Relaxed point defects in Sr2ZnP2 (Cmc21)

Each is one defect in a periodic cell, named by the atoms that it adds and removes. Nearby atoms may have rearranged, and its site needn't be the most stable one. Unless it was free, the lattice is the bulk crystal's, which may come from another functional.

One P vacancy (P19Sr20Zn10, charge +3), loosely relaxed in r2SCAN+rVV10:
49
Lattice="-2.0985 -8.0467 -7.3947 2.0985 -8.0467 7.3947 -8.3941 0 7.3947" pbc="T T T"
Sr -2.023 -8.611 -3.625
Zn -4.202 -6.608 -2.577
P -2.104 -5.363 -2.047
P -4.209 -9.034 -1.499
Sr -2.115 -11.361 -1.205
Sr -6.339 -7.527 0.017
Sr -2.094 -7.491 -0.008
Sr 0.004 -15.538 0.099
Zn 0.01 -9.618 1.013
Zn -8.399 -9.552 1.096
Zn -4.199 -9.549 1.051
P -6.285 -10.68 1.633
P -4.17 -2.571 1.576
P -0.04 -2.602 1.614
Zn -2.105 -1.447 1.631
P -2.079 -10.678 1.687
P -2.114 -15.166 2.243
P -8.396 -7.048 2.22
P -4.211 -7.047 2.171
P 0.017 -7.014 2.165
Sr -2.154 -4.713 2.341
Sr -6.288 -4.714 2.431
Sr 0.01 -12.767 2.452
Sr -4.183 -12.742 2.458
Sr -2.128 -8.515 3.626
Sr -6.264 -8.617 3.712
Sr -4.302 -0.555 3.781
Zn 0 -6.141 4.401
Zn -6.336 -14.555 4.748
Zn -8.359 -6.53 4.746
Zn -4.174 -6.522 4.707
P -8.447 -13.506 5.346
P -4.25 -13.513 5.333
P -2.057 -5.454 5.319
P -6.24 -5.431 5.325
P -4.067 -9.066 5.896
P -8.365 -9.048 5.917
P -6.453 -1.018 5.916
Sr -2.245 -11.546 6.136
Sr -6.317 -11.387 6.136
Sr -4.168 -3.341 6.144
Sr -8.274 -3.495 6.171
Sr -6.264 -7.514 7.367
Sr -2.112 -7.492 7.476
Zn -4.218 -9.555 8.448
P -6.286 -10.686 9.059
P -4.207 -7.028 9.581
Sr -6.236 -4.665 9.8
Sr -6.274 -8.533 11.033

One P vacancy (P19Sr20Zn10, charge -3), relaxed in r2SCAN+rVV10:
49
Lattice="-2.0985 -8.0467 -7.3947 2.0985 -8.0467 7.3947 -8.3941 0 7.3947" pbc="T T T"
Sr -2.083 -8.488 -3.667
Zn -4.118 -6.261 -2.628
P -4.15 -9.127 -1.441
Sr -2.074 -11.382 -1.232
Sr -2.096 -7.164 -0.234
Sr -0.018 -15.556 -0.037
Sr -6.255 -7.49 -0.034
Zn -4.116 -9.572 1.02
Zn -0.084 -9.583 1.008
Zn -2.087 -1.646 0.987
Zn -8.35 -9.513 1.072
P -2.079 -10.781 1.706
P -6.259 -10.682 1.688
P 0.078 -2.616 1.748
P -4.235 -2.639 1.763
P -2.103 -15.144 2.073
P -8.374 -7.067 2.09
P -0.017 -7.061 2.157
P -4.166 -7.049 2.177
Sr -4.196 -12.799 2.41
Sr -2.062 -4.694 2.41
Sr -6.311 -4.724 2.487
Sr 0.001 -12.843 2.762
Sr -2.093 -8.634 3.694
Sr -6.328 -8.536 3.736
Sr -4.139 -0.465 3.753
Zn -6.367 -14.554 4.719
Zn -4.126 -6.482 4.714
Zn -0.026 -6.515 4.694
Zn -8.465 -6.249 4.806
P -8.448 -13.472 5.288
P -4.338 -13.473 5.299
P -6.158 -5.418 5.359
P -2.069 -5.408 5.368
P -0.005 -9.225 5.877
P -8.418 -9.103 5.948
P -4.198 -9.122 5.907
P -6.297 -1.056 5.895
Sr -4.16 -3.307 6.138
Sr -6.352 -11.391 6.157
Sr -2.145 -11.479 6.282
Sr -8.363 -3.388 6.265
Sr -2.096 -7.581 7.357
Sr -6.316 -7.531 7.379
Zn -4.238 -9.583 8.54
P -6.352 -10.728 9.072
P -4.213 -7.078 9.57
Sr -6.29 -4.724 9.802
Sr -6.335 -8.629 11.112

One P vacancy (P19Sr20Zn10, charge +1), loosely relaxed in r2SCAN+rVV10:
49
Lattice="-2.0985 -8.0467 -7.3947 2.0985 -8.0467 7.3947 -8.3941 0 7.3947" pbc="T T T"
Sr -2.092 -8.607 -3.663
Zn -4.207 -6.543 -2.624
P -2.109 -5.374 -2.055
P -4.209 -9.029 -1.475
Sr -2.108 -11.345 -1.243
Sr -0.056 -15.567 0.012
Sr -6.325 -7.499 0.018
Sr -2.105 -7.484 -0.004
Zn 0.001 -9.58 1.037
Zn -8.407 -9.562 1.079
Zn -4.199 -9.555 1.067
Zn -2.107 -1.523 1.197
P -6.285 -10.692 1.646
P -2.084 -10.684 1.673
P -4.198 -2.645 1.666
P -0.001 -2.643 1.665
P -2.109 -15.135 2.223
P -8.412 -7.059 2.209
P -4.192 -7.056 2.205
P 0.002 -7.021 2.172
Sr 0.005 -12.782 2.425
Sr -6.303 -4.728 2.444
Sr -2.115 -4.71 2.414
Sr -4.185 -12.765 2.453
Sr -6.28 -8.602 3.705
Sr -2.079 -8.563 3.696
Sr -4.224 -0.562 3.737
Zn 0.003 -6.326 4.572
Zn -4.18 -6.512 4.742
Zn -6.31 -14.566 4.76
Zn -8.387 -6.531 4.756
P -8.409 -13.46 5.345
P -2.082 -5.391 5.33
P -4.22 -13.452 5.358
P -6.284 -5.405 5.352
P -4.126 -9.053 5.906
P -8.38 -9.031 5.907
P -6.372 -0.999 5.912
Sr -6.307 -11.365 6.137
Sr -4.199 -3.323 6.137
Sr -2.143 -11.437 6.172
Sr -8.372 -3.394 6.181
Sr -6.269 -7.503 7.395
Sr -2.059 -7.509 7.4
Zn -4.191 -9.564 8.469
P -6.294 -10.683 9.054
P -4.189 -7.063 9.599
Sr -6.256 -4.707 9.809
Sr -6.31 -8.561 11.085

One P vacancy (P19Sr20Zn10, charge -1), loosely relaxed in r2SCAN+rVV10:
49
Lattice="-2.0985 -8.0467 -7.3947 2.0985 -8.0467 7.3947 -8.3941 0 7.3947" pbc="T T T"
Sr -2.084 -8.545 -3.66
Zn -4.156 -6.233 -2.606
P -4.154 -9.119 -1.441
Sr -2.082 -11.409 -1.188
Sr -2.089 -7.291 -0.212
Sr -0.017 -15.54 -0.022
Sr -6.266 -7.498 -0.021
Zn -4.128 -9.567 1.04
Zn -0.052 -9.586 1.033
Zn -2.087 -1.547 1.048
Zn -8.375 -9.536 1.065
P -2.071 -10.766 1.727
P -6.273 -10.686 1.684
P -4.192 -2.66 1.687
P 0.018 -2.66 1.668
P -2.087 -15.125 2.14
P -8.391 -7.08 2.143
P -0.036 -7.049 2.148
P -4.156 -7.049 2.161
Sr -4.201 -12.794 2.438
Sr -6.295 -4.747 2.451
Sr -2.095 -4.702 2.514
Sr 0.012 -12.827 2.73
Sr -6.312 -8.554 3.726
Sr -2.098 -8.617 3.692
Sr -4.137 -0.513 3.739
Zn -0.016 -6.462 4.646
Zn -6.353 -14.582 4.731
Zn -4.137 -6.471 4.73
Zn -8.429 -6.257 4.784
P -8.443 -13.493 5.281
P -4.337 -13.468 5.323
P -6.159 -5.407 5.345
P -2.057 -5.435 5.37
P -0.005 -9.218 5.891
P -4.218 -9.088 5.907
P -6.29 -1.026 5.883
P -8.412 -9.124 5.951
Sr -6.373 -11.41 6.176
Sr -2.249 -11.39 6.176
Sr -8.288 -3.34 6.154
Sr -4.155 -3.321 6.172
Sr -2.095 -7.554 7.389
Sr -6.315 -7.51 7.372
Zn -4.227 -9.572 8.515
P -6.317 -10.737 9.086
P -4.202 -7.107 9.577
Sr -6.272 -4.734 9.787
Sr -6.333 -8.607 11.087

One P vacancy (P19Sr20Zn10, charge +2, atomic moments summing to 0.2 μB), loosely relaxed in r2SCAN+rVV10:
49
Lattice="-2.0985 -8.0467 -7.3947 2.0985 -8.0467 7.3947 -8.3941 0 7.3947" pbc="T T T"
Sr -2.045 -8.607 -3.636
Zn -4.21 -6.584 -2.594
P -2.11 -5.382 -2.056
P -4.211 -9.031 -1.489
Sr -2.112 -11.344 -1.227
Sr -0.051 -15.579 0.033
Sr -6.329 -7.512 0.007
Sr -2.098 -7.498 -0.007
Zn 0.007 -9.604 1.026
Zn -8.406 -9.551 1.084
Zn -4.197 -9.552 1.064
Zn -2.113 -1.481 1.537
P -6.286 -10.681 1.643
P -4.187 -2.613 1.621
P -0.026 -2.622 1.641
P -2.081 -10.689 1.684
P -2.115 -15.17 2.234
P -8.397 -7.061 2.203
P -4.2 -7.054 2.188
P 0.007 -7.005 2.163
Sr 0.017 -12.791 2.421
Sr -6.296 -4.714 2.439
Sr -2.136 -4.715 2.382
Sr -4.198 -12.765 2.454
Sr -6.269 -8.613 3.713
Sr -2.082 -8.543 3.68
Sr -4.281 -0.555 3.763
Zn 0.011 -6.209 4.471
Zn -6.323 -14.55 4.74
Zn -8.37 -6.53 4.748
Zn -4.174 -6.508 4.714
P -8.422 -13.469 5.348
P -4.231 -13.477 5.345
P -6.264 -5.413 5.333
P -2.066 -5.415 5.324
P -4.108 -9.058 5.901
P -8.368 -9.04 5.915
P -6.402 -1.003 5.914
Sr -2.187 -11.474 6.136
Sr -6.301 -11.37 6.138
Sr -4.192 -3.331 6.143
Sr -8.332 -3.427 6.16
Sr -6.267 -7.501 7.382
Sr -2.067 -7.53 7.415
Zn -4.209 -9.555 8.457
P -6.29 -10.686 9.06
P -4.199 -7.053 9.579
Sr -6.241 -4.689 9.798
Sr -6.309 -8.547 11.067

One P vacancy (P19Sr20Zn10, charge -2, atomic moments summing to 0.2 μB), loosely relaxed in r2SCAN+rVV10:
49
Lattice="-2.0985 -8.0467 -7.3947 2.0985 -8.0467 7.3947 -8.3941 0 7.3947" pbc="T T T"
Sr -2.089 -8.498 -3.657
Zn -4.143 -6.231 -2.653
P -4.145 -9.108 -1.436
Sr -2.086 -11.387 -1.222
Sr -2.092 -7.164 -0.224
Sr -0.016 -15.559 -0.032
Sr -6.261 -7.499 -0.03
Zn -4.117 -9.565 1.03
Zn -0.067 -9.582 1.015
Zn -2.095 -1.574 1.031
Zn -8.362 -9.525 1.076
P -2.07 -10.772 1.707
P -6.26 -10.689 1.683
P -4.222 -2.638 1.746
P 0.05 -2.615 1.729
P -2.098 -15.125 2.097
P -8.379 -7.084 2.105
P -4.173 -7.057 2.184
P -0.017 -7.078 2.168
Sr -4.191 -12.789 2.433
Sr -2.083 -4.703 2.406
Sr -6.306 -4.738 2.484
Sr 0.008 -12.838 2.714
Sr -6.314 -8.557 3.734
Sr -2.104 -8.64 3.691
Sr -4.139 -0.483 3.753
Zn -0.021 -6.474 4.649
Zn -6.359 -14.57 4.73
Zn -4.134 -6.469 4.712
Zn -8.441 -6.263 4.773
P -8.446 -13.484 5.29
P -4.333 -13.466 5.317
P -6.165 -5.417 5.365
P -2.062 -5.423 5.352
P -0.01 -9.207 5.889
P -8.422 -9.106 5.949
P -4.197 -9.127 5.914
P -6.301 -1.057 5.887
Sr -6.363 -11.399 6.162
Sr -4.159 -3.309 6.151
Sr -2.137 -11.472 6.258
Sr -8.388 -3.414 6.258
Sr -2.104 -7.557 7.371
Sr -6.306 -7.536 7.372
Zn -4.223 -9.577 8.527
P -6.326 -10.736 9.073
P -4.213 -7.089 9.584
Sr -6.28 -4.726 9.798
Sr -6.324 -8.637 11.107

One Sr vacancy (P20Sr19Zn10, charge -2), relaxed in r2SCAN+rVV10:
49
Lattice="-2.0985 -8.0467 -7.3947 2.0985 -8.0467 7.3947 -8.3941 0 7.3947" pbc="T T T"
Sr -2.098 -8.561 -3.739
Zn -4.22 -6.53 -2.684
P -2.102 -5.382 -2.198
P -4.18 -9.056 -1.494
Sr -2.101 -11.355 -1.277
Sr -6.286 -7.547 0.028
Sr -2.097 -7.442 -0.037
Zn -4.171 -9.641 1.046
Zn -8.649 -9.326 0.969
Zn -1.881 -1.283 0.985
Zn -0.012 -9.569 1.064
P -4.188 -2.64 1.613
P -6.279 -10.708 1.665
P -2.074 -10.739 1.663
P 0.005 -2.685 1.684
Sr 0.004 -13.037 1.989
P -2.165 -15.143 2.231
P -8.35 -7.094 2.193
P -4.174 -7.039 2.209
P 0.001 -7.049 2.184
Sr -6.291 -4.727 2.41
Sr -4.205 -12.802 2.483
Sr -2.093 -4.694 2.483
Sr -6.282 -8.616 3.682
Sr -2.055 -8.579 3.698
Sr -4.243 -0.588 3.71
Zn -8.38 -6.508 4.678
Zn -4.192 -6.522 4.767
Zn -6.356 -14.649 5.027
Zn 0.06 -6.593 5.047
P -6.308 -5.376 5.334
P -4.21 -13.452 5.409
P -2.109 -5.398 5.394
P -8.404 -13.455 5.524
P -8.394 -9.038 5.894
P -4.205 -9.036 5.881
P 0.002 -9.007 5.913
P -6.307 -0.984 5.908
Sr -6.308 -11.366 6.139
Sr -2.074 -11.357 6.11
Sr -8.424 -3.271 6.146
Sr -4.232 -3.313 6.188
Sr -6.302 -7.478 7.403
Sr -2.118 -7.525 7.433
Zn -4.219 -9.604 8.457
P -6.313 -10.708 9.059
P -4.224 -7.058 9.611
Sr -6.281 -4.723 9.952
Sr -6.307 -8.573 11.143

One interstitial P atom (P21Sr20Zn10, charge +1), relaxed in r2SCAN+rVV10:
51
Lattice="-2.0985 -8.0467 -7.3947 2.0985 -8.0467 7.3947 -8.3941 0 7.3947" pbc="T T T"
Sr -2.095 -8.664 -3.684
Zn -4.2 -6.594 -2.685
P -2.136 -5.421 -2.268
P -4.178 -9.026 -1.503
Sr -2.158 -11.334 -1.238
Sr -0.004 -15.641 0.01
Sr -6.278 -7.515 -0.033
Sr -2.042 -7.308 -0.008
Zn -0.001 -9.807 0.805
Zn -4.127 -9.488 1.046
P 0.001 -5.039 0.998
Zn -8.307 -9.613 1.063
Zn -2.179 -1.568 1.069
P -4.293 -2.634 1.563
P -6.19 -10.683 1.665
P -2.056 -10.666 1.668
P -0.005 -2.858 1.702
P -8.411 -7.177 2.147
P -2.1 -15.246 2.179
P -4.185 -7.071 2.168
Sr -0.007 -12.862 2.254
Sr -6.335 -4.757 2.289
Sr -4.127 -12.808 2.377
P -0.019 -6.738 2.427
Sr -2.402 -4.634 2.683
Sr -6.268 -8.579 3.702
Sr -2.089 -8.545 3.708
Sr -4.24 -0.61 3.708
Zn -8.4 -6.508 4.629
Zn -6.293 -14.579 4.831
Zn -4.201 -6.557 4.819
Zn 0.005 -6.439 4.99
P -6.283 -5.393 5.148
P -4.197 -13.459 5.313
P -2.139 -5.384 5.511
P -8.376 -13.415 5.566
P -8.388 -9.015 5.892
P -4.223 -8.979 5.897
P -0.007 -9.034 5.879
P -6.312 -1.043 5.916
Sr -2.09 -11.39 6.044
Sr -8.421 -3.388 5.963
Sr -6.231 -11.329 6.117
Sr -4.253 -3.346 6.19
Sr -2.13 -7.547 7.438
Sr -6.365 -7.293 7.417
Zn -4.291 -9.523 8.399
P -6.332 -10.674 9.049
P -4.215 -7.04 9.636
Sr -6.027 -4.621 10.112
Sr -6.31 -8.555 11.098

One interstitial P atom (P21Sr20Zn10, charge +3), loosely relaxed in r2SCAN+rVV10:
51
Lattice="-2.0985 -8.0467 -7.3947 2.0985 -8.0467 7.3947 -8.3941 0 7.3947" pbc="T T T"
Sr -2.015 -8.457 -3.695
Zn -4.173 -6.275 -2.91
P -2.087 -5.455 -2.116
P -4.173 -9.391 -1.626
Sr -1.958 -11.501 -1.273
Sr -2.172 -7.565 -0.079
Sr -6.125 -7.593 -0.018
Zn -4.17 -10.046 0.725
Zn -0.064 -9.764 0.935
Zn -8.323 -9.501 1.022
Zn -2.094 -1.336 0.954
P -2.113 -10.868 1.584
P -6.279 -10.733 1.613
P -4.266 -2.459 1.638
P 0.085 -2.49 1.606
P -2.096 -15.046 2.113
P -8.219 -7.045 2.164
P -0.183 -7.174 2.326
Sr 0.088 -12.789 2.387
P -4.056 -7.043 2.351
Sr -6.22 -4.657 2.449
Sr -4.265 -12.795 2.51
P -2.098 -6.069 2.721
Sr -2.095 -3.306 3.275
Sr -6.314 -8.727 3.724
Sr -4.23 -0.401 3.708
Sr -2.154 -8.947 3.776
Zn -8.336 -6.468 4.665
Zn -6.309 -14.594 4.764
Zn 0.123 -6.76 4.921
Zn -4.354 -6.746 4.93
P -2.109 -5.704 4.955
P -8.373 -13.505 5.31
P -4.154 -13.502 5.367
P -6.33 -5.436 5.379
P -8.413 -9.132 5.902
P -4.253 -9.06 5.948
P 0.008 -9.045 5.923
P -6.255 -0.993 5.89
Sr -6.26 -11.448 6.168
Sr -8.45 -3.36 6.19
Sr -4.373 -3.385 6.156
Sr -2.058 -11.468 6.298
Sr -8.289 -15.523 7.415
Sr -6.431 -7.535 7.429
Sr -2.168 -7.484 7.387
Zn -4.273 -9.484 8.477
P -6.314 -10.692 9.04
P -4.31 -7.024 9.569
Sr -6.367 -4.687 9.815
Sr -6.256 -8.683 11.131

One interstitial P atom (P21Sr20Zn10, charge -1), loosely relaxed in r2SCAN+rVV10:
51
Lattice="-2.0985 -8.0467 -7.3947 2.0985 -8.0467 7.3947 -8.3941 0 7.3947" pbc="T T T"
Sr -2.096 -8.436 -3.628
Zn -4.245 -6.431 -2.74
P -2.153 -5.364 -2.208
P -4.221 -9.056 -1.513
Sr -2.118 -11.344 -1.306
Sr 0 -15.577 0.033
Sr -6.283 -7.481 -0.015
Sr -2.113 -7.426 -0.043
P 0.006 -5.71 0.865
Zn -0.006 -9.599 0.993
Zn -4.181 -9.548 1.014
Zn -8.388 -9.488 1.127
Zn -2.111 -1.432 1.131
P -2.115 -10.732 1.603
P -4.199 -2.607 1.637
P -6.28 -10.652 1.67
P -0.003 -2.42 1.78
P -2.158 -15.069 2.177
P -8.364 -7.015 2.18
P -4.166 -7.042 2.175
Sr -0.002 -12.769 2.312
P -0.003 -7.308 2.305
Sr -4.221 -12.753 2.409
Sr -6.27 -4.72 2.359
Sr -2.106 -4.595 2.541
Sr -2.158 -8.674 3.701
Sr -6.288 -8.543 3.714
Sr -4.221 -0.54 3.713
Zn -4.163 -6.47 4.683
Zn -8.363 -6.417 4.73
Zn -6.334 -14.573 4.753
Zn 0.01 -6.618 4.881
P -6.23 -5.36 5.219
P -4.231 -13.424 5.334
P -8.423 -13.455 5.419
P -2.092 -5.415 5.398
P -8.391 -9.055 5.895
P -4.199 -9.077 5.893
P -0.013 -9.029 5.905
P -6.291 -1.007 5.937
Sr -6.316 -11.357 6.098
Sr -2.088 -11.379 6.142
Sr -4.212 -3.32 6.159
Sr -8.402 -3.462 6.359
Sr -2.15 -7.512 7.414
Sr -6.279 -7.44 7.368
Zn -4.235 -9.596 8.404
P -6.279 -10.742 8.995
P -4.242 -7.032 9.625
Sr -6.281 -4.595 9.941
Sr -6.246 -8.733 11.13

One interstitial P atom (P21Sr20Zn10, charge -3), loosely relaxed in r2SCAN+rVV10:
51
Lattice="-2.0985 -8.0467 -7.3947 2.0985 -8.0467 7.3947 -8.3941 0 7.3947" pbc="T T T"
Sr -2.436 -8.736 -3.898
Zn -4.182 -6.182 -2.78
P -2.094 -5.376 -1.979
P -4.223 -9.074 -1.413
Sr -2.155 -11.363 -1.192
Sr -0.08 -15.511 0.015
Sr -6.321 -7.487 0.02
Sr -2.138 -7.471 0.003
Zn -1.656 -2.158 0.299
Zn -8.318 -9.572 1.009
Zn -4.198 -9.549 1.008
Zn -0.062 -9.433 1.156
P 0.265 -2.759 1.432
P -6.239 -10.623 1.63
P -2.114 -10.56 1.674
P -2.981 -1.733 2.023
P -8.507 -7.147 2.247
P -4.235 -6.994 2.184
P 0.004 -7.02 2.177
P -2.098 -14.626 2.276
P -4.724 -2.955 2.251
Sr -2.069 -4.595 2.361
Sr -4.191 -12.571 2.517
Sr -6.623 -4.902 2.458
Sr -0.042 -12.616 2.571
Sr -6.253 -8.584 3.761
Sr -2.144 -8.534 3.802
Sr -4.272 -0.248 3.887
Zn -4.192 -6.141 4.447
Zn -6.323 -14.184 4.594
Zn 0.001 -6.491 4.688
Zn -8.536 -6.705 4.755
P -8.43 -13.357 5.339
P -6.306 -5.533 5.321
P -2.116 -5.403 5.321
P -4.221 -13.346 5.465
P 0.058 -9.104 5.714
P -8.451 -9.019 5.875
Sr -8.269 -3.389 5.856
Sr -4.255 -3.27 6.021
P -6.322 -0.967 5.977
P -4.137 -9.232 6.094
Sr -6.388 -11.317 6.242
Sr -2.055 -11.441 6.536
Sr -6.226 -7.517 7.426
Sr -1.934 -7.574 7.517
Zn -4.303 -9.876 8.425
P -6.437 -10.637 9.134
P -4.16 -6.842 9.609
Sr -6.245 -4.655 9.802
Sr -6.207 -8.468 11.106

One interstitial P atom (P21Sr20Zn10, charge +2, atomic moments summing to 0.5 μB), loosely relaxed in r2SCAN+rVV10:
51
Lattice="-2.0985 -8.0467 -7.3947 2.0985 -8.0467 7.3947 -8.3941 0 7.3947" pbc="T T T"
Sr -2.097 -8.67 -3.684
Zn -4.2 -6.593 -2.678
P -2.132 -5.428 -2.245
P -4.18 -9.028 -1.501
Sr -2.16 -11.341 -1.238
Sr 0.002 -15.628 0.011
Sr -6.267 -7.507 -0.034
Sr -2.052 -7.358 -0.027
Zn -0.001 -9.828 0.79
Zn -8.288 -9.593 1.044
Zn -4.125 -9.497 1.048
P -0.017 -5.034 0.988
Zn -2.202 -1.547 1.041
P -4.302 -2.627 1.563
P -6.191 -10.673 1.652
P -2.054 -10.658 1.669
P -0.006 -2.874 1.682
P -2.092 -15.25 2.183
P -8.397 -7.184 2.159
P -4.163 -7.068 2.184
Sr -0.009 -12.859 2.271
Sr -6.345 -4.742 2.305
Sr -4.122 -12.802 2.385
P -0.002 -6.683 2.4
Sr -2.442 -4.601 2.693
Sr -6.266 -8.59 3.705
Sr -2.087 -8.553 3.724
Sr -4.24 -0.602 3.71
Zn -8.401 -6.518 4.642
Zn -6.293 -14.587 4.836
Zn -4.199 -6.568 4.833
Zn 0.006 -6.434 4.997
P -6.289 -5.405 5.178
P -4.196 -13.466 5.306
P -8.375 -13.415 5.547
P -2.139 -5.39 5.495
P -8.386 -9.034 5.886
P -4.213 -8.988 5.895
P -0.007 -9.018 5.878
Sr -8.435 -3.368 5.935
P -6.312 -1.041 5.915
Sr -2.097 -11.395 6.043
Sr -6.226 -11.345 6.124
Sr -4.25 -3.341 6.183
Sr -2.144 -7.534 7.441
Sr -6.351 -7.352 7.391
Zn -4.289 -9.526 8.402
P -6.339 -10.668 9.053
P -4.239 -7.042 9.643
Sr -5.991 -4.592 10.126
Sr -6.306 -8.557 11.114

One interstitial P atom (P21Sr20Zn10, charge -2, atomic moments summing to 0.4 μB), relaxed in r2SCAN+rVV10:
51
Lattice="-2.0985 -8.0467 -7.3947 2.0985 -8.0467 7.3947 -8.3941 0 7.3947" pbc="T T T"
Sr -2.419 -8.717 -3.879
Zn -4.16 -6.123 -2.759
P -2.087 -5.31 -1.936
P -4.226 -9.03 -1.428
Sr -2.169 -11.35 -1.261
Sr -0.08 -15.45 0.038
Sr -2.139 -7.495 -0.026
Sr -6.267 -7.448 0.008
Zn -1.663 -2.027 0.414
Zn -8.318 -9.522 0.965
Zn -4.196 -9.535 1.007
Zn -0.047 -9.506 1.078
P 0.289 -2.747 1.423
P -6.26 -10.648 1.511
P -2.113 -10.613 1.61
P -8.512 -7.139 2.234
P -4.228 -7.064 2.222
P 0.007 -7.072 2.185
P -4.854 -2.743 2.203
P -2.091 -14.618 2.286
P -2.808 -2.124 2.312
Sr -6.572 -4.919 2.446
Sr -2.047 -4.847 2.397
Sr -4.238 -12.596 2.466
Sr -0.02 -12.586 2.577
Sr -6.324 -8.642 3.674
Sr -2.105 -8.629 3.734
Sr -4.202 -0.197 3.789
Zn -0.009 -6.511 4.721
Zn -8.519 -6.66 4.757
Zn -4.207 -6.566 4.78
Zn -6.34 -14.451 4.875
P -8.44 -13.357 5.323
P -6.318 -5.468 5.302
P -4.232 -13.3 5.431
P -2.113 -5.459 5.378
P 0.043 -9.098 5.76
P -8.462 -9.017 5.839
Sr -4.214 -3.243 5.835
Sr -8.248 -3.332 5.902
P -6.314 -0.806 5.904
P -4.184 -9.018 5.959
Sr -6.353 -11.289 6.198
Sr -2.119 -11.354 6.596
Sr -6.355 -7.454 7.37
Sr -1.916 -7.598 7.536
Zn -4.334 -9.405 8.551
P -6.381 -10.627 9.062
P -4.205 -6.943 9.524
Sr -6.218 -4.688 9.789
Sr -6.251 -8.509 11.082

One interstitial Sr atom (P20Sr21Zn10, charge +2), relaxed in r2SCAN+rVV10:
51
Lattice="-2.0985 -8.0467 -7.3947 2.0985 -8.0467 7.3947 -8.3941 0 7.3947" pbc="T T T"
Sr -2.106 -8.536 -3.75
Zn -4.215 -6.438 -2.877
P -2.147 -5.282 -2.165
P -4.199 -8.893 -1.515
Sr -2.097 -11.243 -1.171
Sr -6.467 -7.483 -0.075
Sr -1.967 -7.45 -0.058
Sr -4.219 -4.975 -0.091
Zn -2.1 -1.504 0.859
Zn -8.434 -9.529 1
Zn 0.025 -9.486 1.047
Zn -4.223 -9.399 1.014
P -4.2 -2.545 1.479
P -6.293 -10.542 1.621
P -0.01 -2.544 1.564
P -2.102 -10.488 1.781
P -2.107 -14.994 2.131
P -4.261 -6.812 2.113
Sr -4.252 -12.707 2.249
P -8.407 -6.936 2.184
P 0.032 -6.819 2.161
Sr 0.035 -12.725 2.251
Sr -6.415 -4.541 2.616
Sr -1.991 -4.47 2.632
Sr -2.113 -8.107 3.591
Sr -4.217 -0.499 3.614
Sr -6.292 -8.449 3.65
Zn -6.317 -14.436 4.642
Zn -8.4 -6.453 4.72
Zn 0.07 -6.374 4.806
Zn -4.252 -6.363 4.911
Sr -2.11 -10.919 5.002
P -4.184 -13.32 5.237
P -8.376 -13.289 5.362
P -6.347 -5.271 5.416
P -2.105 -5.263 5.436
P -8.374 -8.947 5.846
P -0.008 -8.867 5.784
P -4.2 -8.846 5.785
P -6.333 -0.93 5.804
Sr -6.28 -11.237 6.034
Sr -8.449 -3.21 6.07
Sr -4.225 -3.194 6.14
Sr -8.393 -15.466 7.346
Sr -6.296 -7.387 7.404
Sr -2.103 -7.446 7.384
Zn -4.211 -9.566 8.257
P -6.29 -10.59 8.957
P -4.199 -6.922 9.567
Sr -6.268 -4.583 9.816
Sr -6.3 -8.487 11.019

One interstitial Zn atom (P20Sr20Zn11, charge +2), relaxed in r2SCAN+rVV10:
51
Lattice="-2.0985 -8.0467 -7.3947 2.0985 -8.0467 7.3947 -8.3941 0 7.3947" pbc="T T T"
Sr -2.015 -8.476 -3.714
Zn -4.19 -6.441 -2.744
P -2.125 -5.443 -1.9
P -4.214 -9.238 -1.812
Sr -2.022 -11.423 -1.209
Sr -2.188 -7.799 -0.077
Sr -6.257 -7.608 -0.03
Zn 0.061 -9.566 1.113
Zn -2.132 -1.365 1.086
Zn -8.421 -9.491 1.151
Zn -4.232 -9.643 1.473
P -6.326 -10.714 1.725
P -2.084 -10.72 1.679
Sr -2.081 -5.062 1.849
P -0.16 -2.665 1.814
P -4.028 -2.679 1.864
P 0.019 -7.157 2.129
P -2.107 -15.024 2.164
P -4.214 -7.203 2.16
P -8.358 -7.03 2.187
Sr -6.268 -4.737 2.402
Sr -4.19 -12.747 2.53
Sr 0.044 -12.728 2.539
Sr -2.048 -8.627 3.741
Sr -4.306 -0.412 3.705
Sr -6.327 -8.595 3.782
Zn -2.159 -2.794 3.785
Zn -4.198 -6.447 4.623
Zn 0.019 -6.423 4.563
Zn -6.31 -14.432 4.715
Zn -8.384 -6.476 4.809
P -2.109 -5.189 4.979
P -8.395 -13.41 5.282
P -6.303 -5.385 5.314
P -4.173 -13.457 5.406
P -8.372 -9.088 5.921
P -4.134 -9.009 5.967
P -0.02 -8.983 5.955
P -6.336 -1.039 5.995
Sr -6.268 -11.356 6.186
Sr -8.427 -3.275 6.198
Sr -4.308 -3.34 6.219
Sr -2.105 -11.318 6.259
Sr -2.093 -7.243 7.291
Sr -8.385 -15.438 7.383
Sr -6.299 -7.475 7.37
Zn -4.193 -9.439 8.523
P -6.234 -10.7 9.095
P -4.218 -7.002 9.561
Sr -6.327 -4.707 9.801
Sr -6.272 -8.592 11.144
